Relaxed structures from a DFT study of interstitial H near the interface of pseudomorphic Si0.75Ge0.25 on Si(001)

They can include metastable forms and reference structures, such as a clean host or a free molecule. Learned potentials proposed many of the starting structures, and made any amorphous part.

A periodic cell (Ge30HSi210, net moment 1 μB), relaxed in r2SCAN:
241
Lattice="12.174 0 0 0 12.174 0 0 0 32.9198" pbc="T T T"
Si 7.912 0.603 0.696
Si 11.56 1.858 0.7
Si 3.035 3.037 0.718
Si 6.679 4.292 0.698
Ge 10.341 5.479 0.72
Si 1.827 6.689 0.715
Si 5.467 7.93 0.713
Ge 9.118 9.139 0.72
Ge 0.624 10.314 0.699
Si 4.266 11.569 0.722
Ge 0.009 0.03 2.094
Si 3.656 1.219 2.087
Ge 7.308 2.447 2.089
Si 10.966 3.637 2.111
Si 2.405 4.854 2.067
Si 6.104 6.113 2.062
Si 9.749 7.312 2.124
Si 1.228 8.484 2.113
Si 4.855 9.742 2.093
Si 8.471 10.982 2.094
Ge 4.248 5.497 3.443
Si 7.91 6.711 3.442
Si 1.862 0.611 3.472
Si 5.468 1.798 3.465
Si 9.161 3.031 3.481
Si 0.602 4.276 3.464
Si 11.579 7.895 3.479
Si 3.039 9.136 3.469
Si 6.67 10.353 3.466
Ge 10.305 11.569 3.502
Si 6.088 0.003 4.842
Si 3.612 7.318 4.843
Si 7.295 8.516 4.794
Si 10.973 9.71 4.832
Si 2.466 10.973 4.827
Si 9.72 1.244 4.896
Ge 1.209 2.434 4.872
Ge 4.868 3.626 4.878
Ge 8.531 4.878 4.856
Si 0.004 6.077 4.859
Si 7.888 0.637 6.224
Si 1.823 6.679 6.225
Ge 5.481 7.88 6.205
Ge 9.136 9.077 6.204
Ge 0.621 10.363 6.223
Si 4.262 11.611 6.202
Si 11.536 1.822 6.271
Si 3.031 3.046 6.284
Si 6.707 4.249 6.262
Si 10.383 5.462 6.252
Si 0.003 0.022 7.64
Si 3.657 1.22 7.619
Si 7.305 2.435 7.62
Si 10.959 3.647 7.638
Si 2.429 4.873 7.624
Si 6.08 6.048 7.623
Si 9.723 7.245 7.618
Si 1.21 8.494 7.582
Ge 4.883 9.781 7.598
Ge 8.54 10.971 7.612
Si 1.836 0.623 8.988
Si 5.479 1.847 8.978
Si 9.128 3.024 8.994
Si 0.615 4.259 9
Si 4.263 5.439 8.987
Si 7.905 6.641 8.97
Ge 11.558 7.907 8.999
Ge 3.009 9.136 8.996
Si 6.713 10.348 8.997
Si 10.38 11.566 9.017
Ge 6.121 0.018 10.371
Si 9.738 1.202 10.359
Si 1.255 2.445 10.357
Si 4.869 3.638 10.377
Si 8.489 4.837 10.35
Si 0.028 6.068 10.381
Ge 3.661 7.262 10.404
Ge 7.314 8.493 10.367
Si 10.955 9.751 10.404
Si 2.382 10.976 10.368
Ge 11.593 1.786 11.739
Si 6.691 4.247 11.746
Ge 10.323 5.497 11.73
Si 7.96 0.614 11.774
Si 3.049 3.044 11.754
Si 1.812 6.664 11.787
Si 5.501 7.865 11.788
Si 9.138 9.143 11.766
Si 0.611 10.33 11.76
Ge 4.227 11.566 11.755
Si 3.618 1.228 13.137
Si 7.335 2.44 13.109
Si 2.452 4.854 13.143
Si 9.7 7.324 13.133
Si 1.242 8.514 13.119
Si 8.528 10.95 13.136
Ge 10.959 3.647 13.168
Si 6.099 6.054 13.151
Ge 4.882 9.701 13.177
Si 0.013 12.12 13.151
Si 1.832 0.557 14.504
Ge 5.496 1.808 14.499
Si 9.098 3.06 14.528
Si 0.652 4.243 14.51
Si 4.269 5.467 14.518
Si 7.91 6.691 14.521
Ge 11.556 7.933 14.502
Si 3.022 9.094 14.545
Si 6.735 10.344 14.543
Si 10.352 11.526 14.494
Ge 9.712 1.187 15.875
Ge 1.235 2.401 15.9
Si 4.902 3.658 15.885
Si 8.518 4.878 15.901
Ge 0.023 6.058 15.914
Si 3.66 7.283 15.9
Si 7.316 8.511 15.898
Si 10.946 9.755 15.916
Si 2.433 10.93 15.896
Si 6.09 12.14 15.912
Si 3.111 3.017 17.25
Si 7.883 0.588 17.293
Si 11.551 1.783 17.269
Si 6.703 4.266 17.27
Si 10.333 5.465 17.285
Si 1.86 6.69 17.295
Si 5.484 7.908 17.259
Si 9.13 9.123 17.274
Si 0.606 10.341 17.269
Si 4.258 11.541 17.261
Si 3.67 1.196 18.632
Si 7.303 2.435 18.637
Si 10.912 3.597 18.592
Si 2.511 4.838 18.587
Si 6.086 6.088 18.636
Si 9.734 7.297 18.643
Si 1.229 8.518 18.641
Si 4.872 9.725 18.633
Si 8.513 10.945 18.647
Si -0.001 12.156 18.645
Si 0.723 3.926 19.75
Si 1.846 0.56 19.992
Si 5.484 1.818 20.003
Si 9.119 3.05 20.015
Si 4.272 5.468 20.015
Si 7.904 6.709 20.006
Si 11.539 7.995 19.99
Si 3.053 9.116 20.002
Si 6.688 10.343 20.007
Si 10.332 11.589 20.004
H 0.315 5.177 20.695
Si 9.726 1.232 21.371
Si 1.244 2.352 21.375
Si 4.877 3.644 21.368
Si 8.512 4.885 21.363
Si 3.651 7.298 21.364
Si 7.294 8.528 21.376
Si 10.938 9.785 21.378
Si 2.448 10.93 21.371
Si 6.088 12.172 21.368
Si 12.057 6.429 21.625
Si 7.907 0.615 22.734
Si 11.556 1.838 22.726
Si 3.044 3.055 22.726
Si 6.694 4.268 22.734
Si 5.468 7.919 22.736
Si 9.119 9.143 22.738
Si 0.607 10.364 22.733
Si 4.261 11.572 22.732
Si 10.279 5.507 22.796
Si 1.859 6.758 22.798
Si 12.171 0.016 24.093
Si 3.648 1.228 24.09
Si 7.302 2.442 24.093
Si 10.957 3.662 24.096
Si 2.423 4.874 24.095
Si 6.077 6.095 24.097
Si 9.701 7.337 24.135
Si 1.22 8.571 24.134
Si 4.866 9.75 24.098
Si 8.514 10.968 24.101
Si 1.822 0.627 25.455
Si 5.473 1.838 25.453
Si 9.126 3.052 25.455
Si 0.601 4.276 25.461
Si 4.251 5.488 25.454
Si 7.882 6.715 25.484
Si 11.556 7.929 25.466
Si 3.049 9.167 25.483
Si 6.688 10.359 25.461
Si 10.345 11.577 25.456
Si 6.078 0.013 26.817
Si 9.735 1.229 26.82
Si 1.213 2.45 26.82
Si 4.862 3.662 26.815
Si 8.512 4.876 26.819
Si 12.165 6.102 26.824
Si 3.644 7.318 26.816
Si 7.285 8.54 26.835
Si 10.95 9.755 26.826
Si 2.434 10.989 26.833
Si 7.905 0.619 28.176
Si 11.562 1.84 28.181
Si 3.041 3.057 28.179
Si 6.686 4.266 28.178
Si 10.338 5.484 28.178
Si 1.821 6.71 28.178
Si 5.463 7.923 28.185
Si 9.122 9.144 28.183
Si 0.606 10.364 28.181
Si 4.257 11.588 28.19
Si -0.001 0.013 29.54
Si 3.649 1.238 29.55
Si 7.293 2.441 29.542
Si 10.951 3.663 29.546
Si 2.432 4.884 29.537
Si 6.074 6.093 29.538
Si 9.728 7.31 29.534
Si 1.216 8.536 29.539
Si 4.861 9.749 29.539
Si 8.514 10.971 29.542
Si 1.824 0.619 30.904
Si 5.472 1.838 30.915
Si 9.12 3.047 30.9
Si 0.612 4.272 30.899
Si 4.252 5.487 30.907
Si 7.898 6.703 30.892
Si 11.559 7.916 30.886
Si 3.045 9.136 30.902
Si 6.686 10.358 30.898
Si 10.346 11.582 30.895
Si 8.492 4.873 32.246
Si 7.272 8.522 32.25
Si 10.949 9.742 32.229
Si 6.082 0.004 32.268
Si 9.738 1.225 32.268
Si 1.216 2.446 32.263
Si 4.854 3.663 32.274
Si 0.015 6.104 32.253
Si 3.646 7.311 32.274
Si 2.466 10.969 32.252

A periodic cell (Ge30HSi210, net moment 1 μB), relaxed in r2SCAN:
241
Lattice="12.174 0 0 0 12.174 0 0 0 32.9198" pbc="T T T"
Si 7.914 0.598 0.692
Si 11.562 1.853 0.697
Si 3.036 3.032 0.715
Si 6.679 4.286 0.694
Ge 10.342 5.475 0.718
Si 1.828 6.684 0.713
Si 5.468 7.925 0.711
Ge 9.12 9.134 0.718
Ge 0.627 10.308 0.695
Si 4.268 11.564 0.719
Ge 0.013 0.025 2.092
Si 3.659 1.215 2.084
Ge 7.31 2.443 2.087
Si 10.968 3.633 2.109
Si 2.407 4.851 2.066
Si 6.105 6.108 2.059
Si 9.751 7.309 2.123
Si 1.23 8.48 2.111
Si 4.857 9.738 2.091
Si 8.474 10.978 2.091
Ge 4.249 5.497 3.442
Si 7.911 6.71 3.441
Si 1.864 0.61 3.471
Si 5.47 1.798 3.465
Si 9.163 3.03 3.48
Si 0.603 4.275 3.463
Si 11.581 7.895 3.479
Si 3.04 9.136 3.469
Si 6.672 10.353 3.465
Ge 10.308 11.568 3.5
Si 6.09 0.004 4.843
Si 3.614 7.319 4.844
Si 7.298 8.517 4.794
Si 10.975 9.711 4.832
Si 2.468 10.974 4.828
Si 9.723 1.244 4.896
Ge 1.212 2.435 4.871
Ge 4.871 3.627 4.879
Ge 8.534 4.879 4.856
Si 0.006 6.078 4.859
Si 7.89 0.641 6.225
Si 1.825 6.684 6.227
Ge 5.482 7.886 6.207
Ge 9.137 9.081 6.205
Ge 0.622 10.368 6.226
Si 4.264 11.615 6.204
Si 11.538 1.826 6.272
Si 3.033 3.05 6.285
Si 6.709 4.253 6.264
Si 10.384 5.466 6.253
Si 0.004 0.028 7.644
Si 3.659 1.226 7.621
Si 7.307 2.44 7.622
Si 10.962 3.652 7.639
Si 2.433 4.879 7.625
Si 6.084 6.055 7.625
Si 9.727 7.25 7.62
Si 1.213 8.5 7.586
Ge 4.886 9.787 7.602
Ge 8.542 10.976 7.615
Si 1.838 0.63 8.992
Si 5.48 1.855 8.981
Si 9.13 3.032 8.997
Si 0.617 4.267 9.001
Si 4.266 5.448 8.989
Si 7.909 6.651 8.975
Ge 11.559 7.916 9.003
Ge 3.011 9.145 9.001
Si 6.715 10.357 9.002
Si 10.379 11.575 9.023
Ge 6.122 0.029 10.376
Si 9.736 1.213 10.367
Si 1.257 2.454 10.359
Si 4.873 3.648 10.381
Si 8.493 4.846 10.353
Si 0.031 6.077 10.384
Ge 3.665 7.27 10.408
Ge 7.319 8.505 10.375
Si 10.958 9.762 10.41
Si 2.385 10.987 10.375
Ge 11.594 1.797 11.743
Ge 10.326 5.509 11.733
Si 7.955 0.632 11.787
Si 3.051 3.058 11.755
Si 6.696 4.258 11.751
Si 1.815 6.674 11.791
Si 5.505 7.876 11.793
Si 9.142 9.16 11.776
Si 0.613 10.343 11.768
Ge 4.229 11.58 11.762
Si 3.619 1.246 13.142
Si 7.329 2.459 13.127
Si 2.454 4.866 13.148
Si 9.705 7.338 13.138
Si 1.246 8.525 13.123
Si 8.532 10.972 13.148
Ge 10.96 3.659 13.172
Si 6.106 6.064 13.155
Ge 4.889 9.713 13.182
Si 0.016 12.137 13.16
Si 1.835 0.58 14.51
Ge 5.482 1.834 14.522
Si 9.101 3.078 14.539
Si 0.651 4.255 14.516
Si 4.275 5.477 14.521
Si 7.916 6.704 14.527
Ge 11.56 7.947 14.506
Si 3.027 9.107 14.548
Si 10.354 11.559 14.51
Si 6.74 10.359 14.552
Ge 9.721 1.222 15.904
Ge 1.234 2.418 15.914
Si 4.878 3.683 15.919
Si 8.522 4.896 15.913
Ge 0.022 6.069 15.918
Si 3.674 7.295 15.897
Si 7.326 8.522 15.907
Si 10.947 9.775 15.912
Si 2.443 10.949 15.89
Si 6.088 12.157 15.916
Si 7.881 0.6 17.297
Si 11.559 1.826 17.306
Si 3.08 3.054 17.296
Si 6.704 4.278 17.278
Si 10.339 5.475 17.302
Si 1.874 6.69 17.282
Si 5.494 7.921 17.264
Si 9.146 9.134 17.286
Si 0.608 10.373 17.251
Si 4.259 11.557 17.267
Si 3.663 1.212 18.639
Si 7.298 2.442 18.643
Si 6.1 6.101 18.64
Si 1.254 8.542 18.581
Si 4.881 9.741 18.635
Si 8.515 10.956 18.646
Si 0.002 -0.001 18.651
Si 10.948 3.648 18.655
Si 2.45 4.869 18.657
Si 9.763 7.315 18.658
Si 1.834 0.606 20.003
Si 5.479 1.825 20.009
Si 9.121 3.046 20.012
Si 0.611 4.241 20.002
Si 4.276 5.483 20.012
Si 7.927 6.709 20.012
Si 3.049 9.134 19.984
Si 6.696 10.347 20.007
Si 10.334 11.581 20
Si 11.687 7.954 20.09
H 0.787 8.386 21.02
Si 9.729 1.223 21.373
Si 1.217 2.424 21.37
Si 4.865 3.649 21.37
Si 8.507 4.87 21.37
Si 12.165 6.028 21.391
Si 3.634 7.303 21.36
Si 7.286 8.522 21.373
Si 10.91 9.781 21.391
Si 2.424 10.948 21.36
Si 6.082 12.171 21.368
Si 7.905 0.605 22.733
Si 11.56 1.825 22.731
Si 3.039 3.043 22.731
Si 6.686 4.258 22.733
Si 10.326 5.464 22.739
Si 1.815 6.677 22.732
Si 5.458 7.909 22.727
Si 9.101 9.132 22.742
Si 0.588 10.359 22.73
Si 4.249 11.561 22.724
Si 12.172 0.007 24.1
Si 3.646 1.214 24.088
Si 7.3 2.432 24.093
Si 10.951 3.645 24.099
Si 2.437 4.865 24.1
Si 6.077 6.086 24.09
Si 9.733 7.303 24.092
Si 1.202 8.519 24.078
Si 4.86 9.738 24.088
Si 8.511 10.96 24.103
Si 5.472 1.822 25.45
Si 7.906 6.692 25.45
Si 3.03 9.129 25.442
Si 1.822 0.616 25.457
Si 9.124 3.036 25.457
Si 0.605 4.26 25.455
Si 4.259 5.473 25.457
Si 11.559 7.912 25.452
Si 6.683 10.346 25.456
Si 10.343 11.567 25.457
Si 9.732 1.214 26.822
Si 1.214 2.438 26.82
Si 4.867 3.647 26.814
Si 8.514 4.865 26.813
Si 12.167 6.086 26.814
Si 3.644 7.305 26.806
Si 7.299 8.518 26.811
Si 10.951 9.738 26.814
Si 2.428 10.956 26.808
Si 6.076 12.172 26.815
Si 7.902 0.605 28.177
Si 11.562 1.827 28.179
Si 3.042 3.045 28.177
Si 6.689 4.254 28.176
Si 10.34 5.473 28.172
Si 1.822 6.697 28.171
Si 5.471 7.909 28.166
Si 9.124 9.13 28.174
Si 0.605 10.348 28.171
Si 4.25 11.564 28.175
Si 0.001 -0.001 29.534
Si 3.647 1.219 29.538
Si 7.295 2.429 29.54
Si 10.952 3.653 29.542
Si 2.434 4.874 29.533
Si 6.074 6.083 29.53
Si 9.729 7.3 29.529
Si 1.217 8.524 29.532
Si 4.868 9.734 29.527
Si 8.516 10.957 29.537
Si 1.824 0.608 30.899
Si 5.47 1.825 30.906
Si 9.122 3.038 30.898
Si 0.612 4.264 30.896
Si 4.253 5.48 30.903
Si 7.899 6.695 30.887
Si 11.56 7.907 30.882
Si 3.05 9.124 30.893
Si 6.687 10.347 30.893
Si 10.348 11.571 30.89
Si 8.493 4.866 32.243
Si 0.017 6.097 32.25
Si 7.274 8.514 32.247
Si 10.951 9.734 32.226
Si 2.471 10.959 32.245
Si 9.741 1.217 32.264
Si 1.217 2.437 32.259
Si 4.854 3.653 32.268
Si 3.648 7.304 32.271
Si 6.084 12.17 32.263

A periodic cell (Ge30HSi210, net moment 1 μB), relaxed in r2SCAN:
241
Lattice="12.174 0 0 0 12.174 0 0 0 32.9198" pbc="T T T"
Si 7.916 0.596 0.69
Si 11.565 1.85 0.695
Si 3.039 3.029 0.713
Si 6.682 4.284 0.692
Ge 10.345 5.472 0.717
Si 1.831 6.682 0.711
Si 5.471 7.923 0.708
Ge 9.123 9.132 0.716
Ge 0.63 10.306 0.693
Si 4.271 11.562 0.717
Ge 0.014 0.022 2.09
Si 3.66 1.212 2.082
Ge 7.31 2.44 2.085
Si 10.969 3.63 2.107
Si 2.407 4.847 2.064
Si 6.106 6.105 2.058
Si 9.751 7.306 2.121
Si 1.231 8.477 2.11
Si 4.858 9.735 2.089
Si 8.474 10.975 2.09
Ge 4.249 5.493 3.44
Si 7.911 6.707 3.439
Si 1.863 0.606 3.469
Si 5.47 1.794 3.463
Si 9.162 3.026 3.478
Si 0.603 4.272 3.461
Si 11.581 7.891 3.477
Si 3.04 9.132 3.467
Si 6.672 10.35 3.462
Ge 10.308 11.565 3.498
Si 6.087 -0.001 4.84
Si 3.611 7.315 4.842
Si 7.295 8.513 4.792
Si 10.972 9.706 4.83
Si 2.465 10.97 4.826
Si 9.72 1.24 4.894
Ge 1.209 2.431 4.869
Ge 4.868 3.623 4.877
Ge 8.531 4.874 4.854
Si 0.003 6.074 4.857
Si 7.887 0.636 6.223
Si 1.821 6.679 6.226
Ge 5.479 7.88 6.205
Ge 9.134 9.076 6.203
Ge 0.618 10.363 6.224
Si 4.26 11.611 6.201
Si 11.534 1.822 6.27
Si 3.029 3.046 6.283
Si 6.705 4.249 6.262
Si 10.381 5.461 6.252
Si 12.171 0.023 7.642
Si 3.653 1.221 7.618
Si 7.301 2.435 7.62
Si 10.956 3.646 7.638
Si 2.426 4.873 7.624
Si 6.078 6.049 7.624
Si 9.72 7.245 7.619
Si 1.206 8.495 7.584
Ge 4.879 9.781 7.599
Ge 8.536 10.971 7.613
Si 1.831 0.625 8.988
Si 5.473 1.85 8.978
Si 9.123 3.026 8.995
Si 0.61 4.262 9.001
Si 4.259 5.442 8.987
Si 7.902 6.645 8.974
Ge 11.552 7.911 9.002
Ge 3.003 9.14 8.999
Si 6.708 10.351 8.998
Si 10.372 11.57 9.021
Ge 6.112 0.022 10.372
Si 9.727 1.207 10.365
Si 1.249 2.448 10.357
Si 4.864 3.641 10.379
Si 8.483 4.838 10.353
Si 0.021 6.072 10.384
Ge 3.655 7.265 10.405
Ge 7.31 8.499 10.373
Si 10.948 9.757 10.409
Si 2.374 10.981 10.372
Ge 11.585 1.79 11.74
Ge 10.315 5.503 11.734
Si 7.943 0.623 11.782
Si 3.042 3.051 11.754
Si 6.684 4.25 11.751
Si 1.805 6.669 11.789
Si 5.495 7.87 11.789
Si 9.131 9.155 11.776
Si 0.603 10.338 11.766
Ge 4.217 11.574 11.758
Si 3.609 1.238 13.141
Si 7.315 2.445 13.125
Si 2.443 4.86 13.145
Si 9.69 7.332 13.139
Si 1.233 8.52 13.121
Si 8.519 10.966 13.148
Ge 10.95 3.651 13.169
Si 6.093 6.058 13.151
Ge 4.874 9.708 13.176
Si 0.004 12.13 13.159
Si 1.824 0.573 14.509
Ge 5.47 1.821 14.525
Si 9.088 3.065 14.531
Si 0.641 4.249 14.514
Si 4.263 5.471 14.517
Si 7.898 6.698 14.526
Ge 11.547 7.941 14.505
Si 3.015 9.101 14.545
Si 6.721 10.353 14.547
Si 10.342 11.554 14.509
Ge 9.713 1.216 15.906
Ge 1.226 2.413 15.913
Si 4.87 3.676 15.914
Si 8.509 4.881 15.899
Ge 0.008 6.062 15.916
Si 3.657 7.287 15.894
Si 7.301 8.521 15.903
Si 10.929 9.768 15.912
Si 2.428 10.942 15.889
Si 6.076 12.142 15.926
Si 0.595 10.368 17.248
Si 7.873 0.589 17.301
Si 11.553 1.824 17.308
Si 3.073 3.052 17.291
Si 6.696 4.267 17.27
Si 10.318 5.461 17.287
Si 1.862 6.685 17.281
Si 5.469 7.911 17.269
Si 9.118 9.124 17.275
Si 4.237 11.543 17.278
Si 3.66 1.214 18.636
Si 7.296 2.437 18.641
Si 6.087 6.086 18.634
Si 9.725 7.297 18.637
Si 1.188 8.521 18.578
Si 4.843 9.721 18.647
Si 8.501 10.94 18.648
Si 12.167 12.169 18.649
Si 10.946 3.651 18.655
Si 2.441 4.865 18.657
Si 1.826 0.63 19.996
Si 5.48 1.817 20.008
Si 9.123 3.037 20.009
Si 0.604 4.267 20.006
Si 4.279 5.459 20.004
Si 7.906 6.693 20.002
Si 11.563 7.912 19.976
Si 6.673 10.33 20.012
Si 10.336 11.556 20.005
Si 2.926 9.094 20.096
H 1.648 8.623 20.996
Si 9.741 1.213 21.367
Si 1.216 2.445 21.368
Si 4.878 3.64 21.373
Si 8.524 4.869 21.365
Si 0.014 6.1 21.358
Si 3.699 7.261 21.394
Si 7.316 8.517 21.371
Si 10.973 9.737 21.356
Si 2.446 11.018 21.389
Si 6.098 12.17 21.369
Si 7.922 0.603 22.73
Si 11.567 1.825 22.727
Si 3.045 3.043 22.731
Si 6.704 4.256 22.731
Si 10.359 5.482 22.718
Si 1.846 6.686 22.731
Si 5.507 7.907 22.744
Si 9.147 9.13 22.723
Si 0.619 10.365 22.726
Si 4.28 11.58 22.74
Si 12.169 0.003 24.096
Si 3.656 1.224 24.098
Si 7.31 2.429 24.091
Si 10.96 3.655 24.085
Si 2.434 4.862 24.099
Si 6.097 6.077 24.101
Si 9.747 7.302 24.086
Si 1.23 8.526 24.077
Si 4.874 9.738 24.09
Si 8.53 10.951 24.09
Si 9.136 3.041 25.449
Si 11.576 7.914 25.442
Si 3.047 9.131 25.449
Si 6.701 10.344 25.449
Si 1.825 0.61 25.452
Si 5.484 1.827 25.455
Si 0.609 4.255 25.455
Si 4.264 5.473 25.453
Si 7.925 6.69 25.454
Si 10.348 11.567 25.458
Si 9.741 1.218 26.818
Si 1.219 2.433 26.817
Si 4.875 3.651 26.815
Si 8.527 4.863 26.814
Si 0.004 6.087 26.809
Si 3.656 7.303 26.807
Si 7.311 8.518 26.809
Si 10.963 9.736 26.809
Si 2.439 10.958 26.809
Si 6.09 12.171 26.811
Si 7.912 0.608 28.174
Si 11.569 1.825 28.178
Si 3.049 3.043 28.174
Si 6.699 4.257 28.176
Si 10.352 5.473 28.172
Si 1.831 6.696 28.169
Si 5.483 7.908 28.165
Si 9.136 9.129 28.171
Si 0.615 10.346 28.169
Si 4.263 11.564 28.172
Si 3.655 1.218 29.536
Si 7.301 2.429 29.538
Si 10.96 3.651 29.541
Si 2.44 4.871 29.531
Si 6.083 6.083 29.531
Si 9.737 7.298 29.528
Si 1.224 8.522 29.531
Si 4.875 9.733 29.524
Si 8.525 10.957 29.533
Si 0.007 12.171 29.532
Si 1.83 0.606 30.896
Si 5.476 1.824 30.905
Si 9.128 3.037 30.896
Si 0.619 4.262 30.895
Si 4.259 5.478 30.9
Si 7.906 6.694 30.887
Si 11.567 7.905 30.88
Si 3.056 9.123 30.89
Si 6.695 10.346 30.889
Si 10.354 11.569 30.889
Si 8.497 4.864 32.242
Si 0.021 6.094 32.248
Si 7.278 8.513 32.245
Si 10.955 9.732 32.224
Si 2.475 10.957 32.243
Si 9.745 1.215 32.262
Si 1.222 2.434 32.257
Si 4.858 3.651 32.267
Si 3.652 7.301 32.269
Si 6.088 12.167 32.261
